Relaxed structures: P212121 BeO2H2(001) on Cmce Ba2PdF6(100)

2 cells of BeO2H2(001) on 1 of Ba2PdF6(100), with [1-10] along [001]; the film is strained by −2.0% and −4.9% in the plane and +4.3% along its normal. The learned potential PET-MAD placed the film on the substrate, for up to three pairs of terminations. DFT then relaxed up to 6 Å on each side of the interface, with the rest of the substrate held and the rest of the film rigid, and the same atoms of each slab alone.

The interface (12 Ba, 20 Be, 36 F, 40 H, 40 O and 6 Pd atoms), relaxed in r2SCAN+rVV10:
154
Lattice="6.1398 0 0 0 6.141 0 0 0 57.6" pbc="T T F"
F 1.495 1.486 7.013
F 4.655 4.646 7.018
Ba 0.005 3.067 8.236
Ba 3.072 6.137 8.236
F 5.14 1 9.582
F 2.086 2.078 9.64
F 4.071 4.059 9.646
F 1.003 5.144 9.577
Pd 0.001 0 10.991
Pd 3.074 3.067 11.02
F 5.154 0.982 12.406
F 2.084 2.089 12.406
F 4.056 4.052 12.406
F 0.986 5.159 12.406
Ba 3.07 0 13.735
Ba 0 3.071 13.735
F 1.535 1.502 15.265
F 4.605 1.568 15.265
F 1.535 4.573 15.265
F 4.605 4.639 15.265
Ba 0 0 16.794
Ba 3.07 3.071 16.794
F 4.056 0.982 18.124
F 0.986 2.089 18.124
F 5.154 4.052 18.124
F 2.084 5.159 18.124
Pd 3.07 0 19.527
Pd 0 3.071 19.527
F 4.056 0.982 20.931
F 0.986 2.089 20.931
F 5.154 4.052 20.931
F 2.084 5.159 20.931
Ba 0 0 22.26
Ba 3.07 3.071 22.26
F 1.535 1.502 23.79
F 4.605 1.568 23.79
F 1.535 4.573 23.79
F 4.605 4.639 23.79
Ba 3.07 0 25.319
Ba 0 3.071 25.319
F 2.16 2.167 26.579
F 0.937 5.216 26.602
F 5.126 1.025 26.705
F 4.11 4.116 26.719
Pd 0.008 0.02 28.064
Pd 3.085 3.089 28.058
F 2.051 2.049 29.375
F 1.037 5.144 29.405
F 5.219 0.974 29.522
F 4.012 4.017 29.535
Ba 3.074 0.034 30.788
Ba 0.032 3.102 30.793
F 4.936 4.934 32.236
F 1.809 1.823 32.291
O 4.395 1.953 32.522
O 1.367 5.013 32.548
H 4.934 1.253 32.94
H 1.893 4.316 32.987
Be 2.998 1.968 33.325
Be 6.088 5.053 33.313
H 5.524 2.996 33.888
H 2.461 6.06 33.892
O 5.674 0.184 34.199
O 2.604 3.247 34.21
O 2.986 0.627 34.304
O 6.053 3.705 34.293
H 0.206 0.774 34.587
H 3.279 3.831 34.599
Be 4.325 0.219 35.132
Be 1.249 3.292 35.132
H 1.814 1.269 35.602
H 4.889 4.337 35.604
O 1.04 1.826 35.798
O 4.113 4.892 35.798
O 4.608 1.296 36.318
O 1.537 4.367 36.316
H 4.054 2.072 36.521
H 0.985 5.144 36.523
Be 6.09 1.493 36.961
Be 3.021 4.563 36.961
H 3.497 0.41 37.552
H 0.427 3.48 37.552
O 0.408 0.18 37.751
O 3.478 3.25 37.751
O 6.068 2.772 37.993
O 2.998 5.842 37.993
H 2.795 2.712 38.198
H 5.864 5.783 38.198
Be 1.683 0.178 38.779
Be 4.753 3.248 38.779
H 1.098 2.17 39.141
H 4.168 5.241 39.141
O 1.903 1.674 39.364
O 4.973 4.745 39.364
O 4.398 2.232 39.991
O 1.328 5.302 39.991
H 4.944 1.461 40.226
H 1.874 4.532 40.226
Be 2.909 2.007 40.593
Be 5.979 5.078 40.593
H 2.413 0.024 41.167
H 5.483 3.095 41.167
O 5.499 0.249 41.381
O 2.429 3.32 41.381
O 2.911 0.732 41.618
O 5.981 3.802 41.618
H 0.039 0.788 41.833
H 3.109 3.858 41.833
Be 4.222 0.254 42.407
Be 1.152 3.325 42.407
H 1.738 1.34 42.785
H 4.808 4.41 42.785
O 0.928 1.833 43.001
O 3.998 4.903 43.001
O 4.577 1.277 43.616
O 1.507 4.347 43.616
H 4.024 2.042 43.849
H 0.955 5.112 43.849
Be 6.063 1.495 44.229
Be 2.993 4.566 44.229
H 3.497 0.41 44.812
H 0.427 3.48 44.812
O 0.408 0.18 45.012
O 3.478 3.25 45.012
O 6.068 2.772 45.254
O 2.998 5.842 45.254
H 2.795 2.712 45.459
H 5.864 5.783 45.459
Be 1.686 0.164 46.04
Be 4.755 3.235 46.04
H 1.121 2.203 46.454
H 4.191 5.274 46.454
O 1.895 1.65 46.668
O 4.965 4.72 46.668
O 4.432 2.155 47.208
O 1.362 5.226 47.208
H 5.021 1.415 47.423
H 1.951 4.485 47.423
Be 2.981 1.913 47.854
Be 6.051 4.983 47.854
H 2.242 0.019 48.522
H 5.312 3.089 48.522
O 5.574 0.113 48.735
O 3.025 0.553 48.732
O 2.504 3.184 48.735
O 6.095 3.624 48.732
H 0.047 0.636 49.343
Be 1.118 2.835 49.346
H 3.117 3.706 49.343
Be 4.188 5.905 49.346
O 0.805 1.669 50.245
O 3.875 4.74 50.245
H 1.576 1.209 50.584
H 4.645 4.279 50.584

The strained slab of P212121 BeO2H2(001) alone (20 Be, 40 H and 40 O atoms), relaxed in r2SCAN+rVV10:
100
Lattice="6.1398 0 0 0 6.141 0 0 0 32" pbc="T T F"
H 5.034 1.606 6.896
H 1.966 4.675 6.898
O 4.58 2.375 7.247
O 1.511 5.445 7.247
H 2.552 0.064 8.16
Be 3.418 2.062 8.156
H 5.623 3.135 8.159
Be 0.348 5.132 8.156
O 5.702 0.154 8.768
O 3.07 0.675 8.771
O 2.632 3.224 8.768
O 0.001 3.746 8.771
H 0.089 0.944 8.977
H 3.159 4.013 8.978
Be 4.344 0.2 9.654
Be 1.274 3.27 9.654
H 1.772 1.224 10.067
H 4.843 4.296 10.068
O 1.041 1.819 10.303
O 4.111 4.891 10.303
O 4.609 1.301 10.822
O 1.539 4.371 10.822
H 4.052 2.07 11.05
H 0.982 5.14 11.05
Be 6.091 1.49 11.462
Be 3.021 4.56 11.462
H 3.501 0.408 12.052
H 0.431 3.479 12.052
O 0.412 0.178 12.252
O 3.482 3.249 12.252
O 6.072 2.77 12.494
O 3.002 5.84 12.494
H 2.798 2.711 12.699
H 5.868 5.782 12.699
Be 1.687 0.176 13.28
Be 4.757 3.247 13.28
H 1.101 2.169 13.641
H 4.171 5.239 13.641
O 1.906 1.673 13.865
O 4.976 4.743 13.865
O 4.402 2.23 14.492
O 1.332 5.301 14.492
H 4.948 1.46 14.726
H 1.878 4.53 14.726
Be 2.913 2.006 15.093
Be 5.982 5.076 15.093
H 2.417 0.023 15.667
H 5.487 3.093 15.667
O 5.502 0.248 15.882
O 2.433 3.318 15.882
O 2.914 0.73 16.118
O 5.984 3.8 16.118
H 0.043 0.786 16.333
H 3.113 3.857 16.333
Be 4.226 0.253 16.908
Be 1.156 3.323 16.908
H 1.741 1.338 17.285
H 4.811 4.409 17.285
O 0.932 1.831 17.502
O 4.002 4.902 17.502
O 4.58 1.275 18.116
O 1.511 4.346 18.116
H 4.028 2.041 18.349
H 0.958 5.111 18.349
Be 6.067 1.494 18.729
Be 2.997 4.564 18.729
H 3.501 0.408 19.312
H 0.431 3.479 19.312
O 0.412 0.178 19.512
O 3.482 3.249 19.512
O 6.072 2.77 19.754
O 3.002 5.84 19.754
H 2.798 2.711 19.959
H 5.868 5.782 19.959
Be 1.689 0.163 20.541
Be 4.759 3.233 20.541
H 1.125 2.202 20.954
H 4.195 5.272 20.954
O 1.898 1.648 21.169
O 4.968 4.719 21.169
O 4.435 2.154 21.708
O 1.365 5.224 21.708
H 5.025 1.413 21.924
H 1.955 4.484 21.924
Be 2.985 1.911 22.355
Be 6.055 4.982 22.355
H 2.246 0.017 23.023
H 5.316 3.088 23.023
O 5.578 0.112 23.235
O 3.029 0.552 23.232
O 2.508 3.182 23.235
O 6.099 3.622 23.232
H 0.051 0.634 23.843
Be 1.121 2.833 23.846
H 3.121 3.705 23.843
Be 4.191 5.904 23.846
O 0.809 1.668 24.746
O 3.879 4.738 24.746
H 1.579 1.207 25.085
H 4.649 4.278 25.085

The interface (12 Ba, 20 Be, 36 F, 40 H, 40 O and 6 Pd atoms), relaxed in r2SCAN+rVV10:
154
Lattice="6.1398 0 0 0 6.141 0 0 0 57.6" pbc="T T F"
F 1.495 1.486 6.845
F 4.655 4.646 6.85
Ba 0.005 3.067 8.068
Ba 3.072 6.137 8.067
F 5.14 1 9.414
F 1.003 5.144 9.409
F 2.086 2.078 9.471
F 4.071 4.059 9.478
Pd 0.001 0 10.823
Pd 3.074 3.067 10.852
F 5.154 0.982 12.237
F 2.084 2.089 12.237
F 4.056 4.052 12.237
F 0.986 5.159 12.237
Ba 3.07 0 13.567
Ba 0 3.071 13.567
F 1.535 1.502 15.096
F 4.605 1.568 15.096
F 1.535 4.573 15.096
F 4.605 4.639 15.096
Ba 0 0 16.626
Ba 3.07 3.071 16.626
F 4.056 0.982 17.955
F 0.986 2.089 17.955
F 5.154 4.052 17.955
F 2.084 5.159 17.955
Pd 3.07 0 19.359
Pd 0 3.071 19.359
F 4.056 0.982 20.762
F 0.986 2.089 20.762
F 5.154 4.052 20.762
F 2.084 5.159 20.762
Ba 0 0 22.092
Ba 3.07 3.071 22.092
F 1.535 1.502 23.621
F 4.605 1.568 23.621
F 1.535 4.573 23.621
F 4.605 4.639 23.621
Ba 3.07 0 25.151
Ba 0 3.071 25.151
F 2.162 2.17 26.395
F 0.938 5.215 26.439
F 5.119 1.031 26.537
F 4.119 4.125 26.562
Pd 6.139 0.02 27.893
Pd 3.076 3.088 27.882
F 2.027 2.043 29.187
F 1.024 5.142 29.241
F 5.203 0.974 29.353
F 3.987 4.01 29.375
Ba 3.058 0.037 30.615
Ba 0.016 3.103 30.62
F 4.95 4.992 32.021
F 1.804 1.857 32.085
O 4.388 1.95 32.373
O 1.37 4.995 32.401
H 4.892 1.203 32.74
H 1.859 4.253 32.801
Be 6.061 4.991 33.148
Be 2.962 1.906 33.162
H 5.417 2.921 33.571
H 2.368 5.98 33.576
O 2.964 0.5 33.97
O 6.022 3.578 33.956
O 5.656 0.043 34.161
O 2.574 3.113 34.164
H 0.127 0.728 34.494
H 3.193 3.787 34.509
Be 4.199 0.137 34.934
Be 1.115 3.215 34.932
H 3.808 2.158 35.642
H 0.739 5.238 35.638
O 0.779 1.87 35.747
O 3.854 4.933 35.748
O 4.311 1.409 35.987
O 1.236 4.485 35.983
H 1.507 1.33 36.102
H 4.577 4.391 36.111
Be 5.652 1.846 36.773
Be 2.582 4.917 36.771
H 3.121 0.806 37.172
H 0.05 3.878 37.171
O 2.337 0.262 37.369
O 5.407 3.333 37.369
O 5.985 0.818 37.984
O 2.915 3.888 37.984
H 5.433 0.053 38.217
H 2.363 3.123 38.217
Be 1.332 0.6 38.597
Be 4.402 3.67 38.597
H 4.906 1.685 39.18
H 1.836 4.755 39.18
O 1.817 1.915 39.38
O 4.887 4.985 39.38
O 4.407 2.393 39.622
O 1.337 5.464 39.622
H 1.133 2.453 39.827
H 4.203 5.523 39.827
Be 3.092 1.917 40.408
Be 0.022 4.987 40.408
H 5.576 2.995 40.769
H 2.506 6.065 40.769
O 3.311 0.42 40.993
O 0.241 3.491 40.993
O 2.737 2.933 41.62
O 5.807 6.004 41.62
H 0.213 0.633 41.854
H 3.283 3.704 41.854
Be 4.317 0.087 42.221
Be 1.248 3.158 42.221
H 3.822 2.07 42.795
H 0.752 5.141 42.795
O 0.768 1.845 43.01
O 3.837 4.916 43.01
O 4.319 1.363 43.246
O 1.249 4.434 43.246
H 1.448 1.307 43.461
H 4.518 4.377 43.461
Be 5.631 1.841 44.036
Be 2.561 4.911 44.036
H 3.146 0.755 44.413
H 0.076 3.825 44.413
O 2.337 0.262 44.63
O 5.407 3.333 44.63
O 5.985 0.818 45.244
O 2.915 3.888 45.244
H 5.433 0.053 45.477
H 2.363 3.123 45.477
Be 1.326 0.59 45.851
Be 4.396 3.66 45.851
H 4.919 1.678 46.539
H 1.849 4.749 46.539
O 1.76 1.928 46.646
O 4.83 4.998 46.646
O 4.358 2.396 46.876
O 1.288 5.466 46.876
H 1.005 2.446 46.962
H 4.075 5.516 46.962
Be 3.042 2.003 47.697
Be 6.112 5.074 47.697
H 2.378 0.007 48.167
H 5.448 3.077 48.167
O 3.196 0.506 48.337
O 0.127 3.577 48.337
O 5.714 0.058 48.773
O 2.644 3.128 48.773
Be 1.193 2.904 49.245
Be 4.263 5.974 49.245
H 0.145 0.655 49.331
H 3.215 3.725 49.331
O 0.765 1.843 50.222
O 3.835 4.914 50.222
H 1.471 1.459 50.742
H 4.541 4.529 50.742

The strained slab of P212121 BeO2H2(001) alone (20 Be, 40 H and 40 O atoms), relaxed in r2SCAN+rVV10:
100
Lattice="6.1398 0 0 0 6.141 0 0 0 32" pbc="T T F"
H 4.772 1.69 6.557
H 1.701 4.762 6.556
O 4.386 2.399 7.075
O 1.316 5.471 7.075
H 5.586 3.022 7.972
H 2.517 6.091 7.973
Be 3.332 1.973 8.064
Be 0.262 5.044 8.063
O 3.108 0.519 8.539
O 0.037 3.59 8.539
O 2.662 3.038 8.974
O 5.731 6.109 8.973
H 0.091 0.785 9.162
H 3.162 3.856 9.163
Be 4.231 0.113 9.615
Be 1.161 3.184 9.614
O 0.77 1.869 10.435
H 3.77 2.146 10.356
O 3.84 4.938 10.435
H 0.7 5.216 10.356
O 4.306 1.398 10.663
O 1.236 4.469 10.663
H 1.481 1.307 10.791
H 4.552 4.377 10.791
Be 5.64 1.837 11.454
Be 2.57 4.907 11.454
H 3.12 0.789 11.857
H 0.05 3.859 11.857
O 2.327 0.254 12.051
O 5.397 3.325 12.051
O 5.976 0.81 12.666
O 2.906 3.88 12.666
H 5.424 0.045 12.898
H 2.354 3.115 12.898
Be 1.323 0.592 13.278
Be 4.392 3.662 13.278
H 4.896 1.677 13.862
H 1.827 4.747 13.862
O 1.807 1.907 14.061
O 4.877 4.977 14.061
O 4.398 2.385 14.303
O 1.328 5.456 14.303
H 1.124 2.445 14.508
H 4.194 5.515 14.508
Be 3.082 1.909 15.089
Be 0.013 4.979 15.089
H 5.567 2.987 15.451
H 2.497 6.057 15.451
O 3.302 0.412 15.674
O 0.232 3.483 15.674
O 2.728 2.925 16.301
O 5.797 5.996 16.301
H 0.204 0.626 16.535
H 3.274 3.696 16.535
Be 4.308 0.079 16.902
Be 1.238 3.15 16.902
H 3.812 2.062 17.477
H 0.742 5.133 17.477
O 0.758 1.837 17.691
O 3.828 4.908 17.691
O 4.31 1.355 17.928
O 1.24 4.426 17.928
H 1.439 1.299 18.143
H 4.508 4.369 18.143
Be 5.622 1.833 18.717
Be 2.552 4.903 18.717
H 3.137 0.747 19.095
H 0.067 3.817 19.095
O 2.327 0.254 19.311
O 5.397 3.325 19.311
O 5.976 0.81 19.926
O 2.906 3.88 19.926
H 5.424 0.045 20.159
H 2.354 3.115 20.159
Be 1.317 0.582 20.533
Be 4.387 3.652 20.533
H 4.91 1.67 21.221
H 1.84 4.74 21.221
O 1.751 1.92 21.328
O 4.821 4.99 21.328
H 0.996 2.438 21.643
O 4.349 2.388 21.558
O 1.279 5.458 21.558
H 4.066 5.508 21.643
Be 3.033 1.995 22.379
Be 6.103 5.066 22.379
H 5.439 3.069 22.849
H 2.369 6.14 22.849
O 3.187 0.498 23.019
O 0.117 3.569 23.019
O 5.705 0.05 23.454
O 2.635 3.12 23.454
Be 1.183 2.896 23.927
Be 4.253 5.966 23.927
H 0.136 0.647 24.012
H 3.205 3.717 24.012
O 0.755 1.835 24.904
O 3.825 4.906 24.904
H 1.462 1.451 25.424
H 4.531 4.521 25.424
